Relaxed surfaces of GaMo4Se8 (F-43m)

Miller indices refer to the conventional cell with roughly a = 10.2 Å. A slab's termination, or an adsorbate's site, needn't be the most stable one. Unless it was free, the lattice is the bulk crystal's, which may come from another functional.

A (100) slab (2 Ga, 8 Mo and 16 Se atoms, net moment 2 μB), relaxed in r2SCAN:
26
Lattice="7.2507 0 0 -0.0076 7.2507 0 0 0 22.5259" pbc="T T F"
Se 1.919 0.032 7.254
Se 5.393 0.03 7.254
Se 1.594 3.657 7.331
Se 5.71 3.655 7.331
Mo 0.03 1.525 7.866
Mo 0.023 5.787 7.867
Ga 3.652 3.655 8.617
Mo 1.515 0.031 9.718
Mo 5.796 0.029 9.718
Se 3.654 1.679 10.071
Se 3.649 5.632 10.071
Se 0.029 1.94 10.222
Se 0.024 5.37 10.223
Se 1.741 3.654 12.304
Se 5.562 3.655 12.303
Se 2.006 0.029 12.455
Se 5.304 0.031 12.455
Mo 3.652 2.17 12.808
Mo 3.651 5.14 12.807
Ga 0.03 0.03 13.909
Mo 2.156 3.654 14.66
Mo 5.144 3.655 14.659
Se 0.026 2.087 15.195
Se 0.024 5.222 15.195
Se 3.652 1.767 15.272
Se 3.649 5.543 15.272

A (511) slab (6 Ga, 24 Mo and 48 Se atoms, net moment 6 μB), relaxed in r2SCAN with the first 34 atoms held:
78
Lattice="7.2507 0 0 -3.5847 18.8943 0 0 0 27.6015" pbc="T T F"
Se 0.007 6.134 11.422
Se 3.656 6.446 11.49
Mo 1.471 8.111 11.535
Mo -1.422 8.134 11.593
Ga 3.689 11.901 11.581
Mo 0.055 17.104 11.973
Se 1.988 0.397 12.213
Se 5.29 0.4 12.217
Se 3.656 9.623 12.389
Se 0.035 9.908 12.447
Mo 3.673 2.391 13.202
Se 1.694 3.876 13.216
Se 5.605 3.917 13.189
Se 0 13.113 13.388
Se 3.648 13.425 13.457
Mo 1.463 15.09 13.501
Ga -3.57 18.88 13.547
Mo -1.43 15.113 13.559
Mo 3.632 5.189 13.94
Se 1.981 7.376 14.179
Se 5.282 7.379 14.184
Se 3.649 16.602 14.355
Se 0.028 16.887 14.413
Mo 3.665 9.37 15.169
Se -1.654 10.896 15.155
Se 1.687 10.855 15.182
Se 3.577 1.198 15.355
Se -0.026 1.51 15.423
Mo 2.147 3.198 15.525
Mo 5.04 3.175 15.468
Ga 0.007 6.965 15.513
Mo 3.624 12.168 15.906
Se -1.976 14.358 16.15
Se 1.973 14.355 16.145
Se 1.994 2.113 7.314
Se 5.306 2.113 7.313
Mo 0.025 0.708 7.556
Mo 0.025 3.302 8.309
Se 1.613 5.415 8.264
Se 5.703 5.421 8.273
Se 1.984 8.899 9.2
Se 5.371 8.871 9.249
Mo 0.067 7.336 9.361
Se 3.695 18.015 9.371
Ga 3.66 4.991 9.547
Se 0.062 18.404 9.497
Mo 1.528 1.157 9.645
Mo 5.767 1.155 9.644
Mo 0.052 10.165 10.102
Se -1.543 12.304 10.234
Se 1.655 12.308 10.22
Se 3.652 2.695 10.418
Se 0.022 2.858 10.649
Se -1.849 15.727 11.196
Se 1.993 15.779 11.157
Mo 0.1 14.208 11.288
Se -0.023 4.703 16.285
Se 3.604 4.972 16.41
Se -1.703 17.861 17.005
Se 1.726 17.86 17.019
Mo 3.636 16.296 17.088
Se 3.623 8.211 17.403
Se -0.003 8.552 17.413
Mo 2.122 10.184 17.398
Mo 5.118 10.191 17.365
Ga 0.001 13.922 17.56
Mo -0.028 0.277 17.889
Se 1.606 2.434 18.139
Se 5.556 2.421 18.115
Se -0.001 11.6 18.296
Se 3.623 11.9 18.383
Ga 3.582 1.44 18.812
Se 3.591 15.223 19.342
Se -0.023 15.561 19.342
Mo -2.183 17.212 19.272
Mo 2.111 17.206 19.292
Se -0.027 18.53 20.305
Se 7.176 0.004 20.373

A (311) slab (4 Ga, 16 Mo and 32 Se atoms, net moment 4 μB), relaxed in r2SCAN with the first 20 atoms held:
52
Lattice="7.2507 0 0 -3.5771 12.0765 0 0 0 27.3632" pbc="T T F"
Mo 0.062 10.567 11.549
Se 1.988 0.61 12.141
Se 5.29 0.612 12.146
Se 0.007 6.399 12.296
Se 3.656 6.696 12.414
Mo 1.471 8.331 12.729
Mo -1.422 8.345 12.789
Mo 3.673 2.415 13.442
Ga -3.562 12.063 13.391
Se 1.694 3.879 13.697
Se 5.605 3.924 13.677
Se 3.656 9.684 13.817
Se 0.035 9.956 13.921
Mo 3.632 5.056 14.625
Se -1.969 7.178 15.223
Se 1.981 7.175 15.218
Se 3.577 0.888 15.372
Se -0.026 1.185 15.49
Mo 5.04 2.821 15.805
Mo 2.147 2.834 15.866
Mo 0.027 1.666 7.592
Se 2.001 3.084 7.578
Se 5.309 3.092 7.581
Mo 0.032 4.097 8.756
Se 1.629 6.186 9.042
Se -1.535 6.19 9.063
Se 3.703 11.884 9.125
Se 3.65 0.171 9.317
Mo 1.53 1.771 9.729
Mo 5.771 1.771 9.729
Ga 3.672 5.572 10.262
Mo 0.097 7.888 10.437
Se -1.87 9.371 10.577
Se 2.02 9.418 10.551
Se 3.654 3.164 10.741
Se 0.027 3.287 10.997
Ga 0.007 6.529 16.516
Mo 3.644 8.94 16.458
Se -1.695 10.496 16.633
Se 1.734 10.494 16.647
Se -0.024 4.176 16.871
Se 3.603 4.444 17.028
Mo 3.647 11.645 17.72
Se 5.555 1.645 18.294
Se 1.609 1.653 18.32
Se 3.603 7.52 18.513
Se -0.012 7.86 18.547
Ga 3.583 0.56 18.825
Mo -2.169 9.491 18.765
Mo 2.119 9.481 18.783
Se -0.017 10.619 20.007
Se 3.602 10.972 20.127

A (111) slab (2 Ga, 8 Mo and 16 Se atoms, net moment 2 μB), relaxed in r2SCAN with the first 10 atoms held:
26
Lattice="7.2507 0 0 -3.5695 6.3112 0 0 0 25.1236" pbc="T T F"
Se 1.988 1.144 11.16
Se 5.29 1.144 11.166
Se 3.664 4.017 11.16
Se 0.043 4.204 11.383
Ga -3.555 6.302 11.947
Mo 3.673 2.087 13.176
Se 1.694 3.241 14.112
Se -1.646 3.29 14.117
Se 0.007 6.124 14.117
Se 7.225 0.015 14.364
Mo 0.044 4.203 7.576
Se 0.025 1.871 8.175
Se -1.967 5.377 8.185
Se 2.065 5.368 8.175
Se 3.653 2.098 8.466
Mo -1.442 3.349 9.608
Mo 1.514 3.346 9.6
Mo 0.056 5.918 9.608
Mo 2.141 1.246 15.517
Mo 5.015 1.304 15.482
Mo 3.65 3.834 15.517
Ga 0.009 4.224 16.955
Se -0.043 1.923 17.05
Se -1.983 5.386 17.076
Se 1.986 5.402 17.05
Se 3.564 2.151 17.341
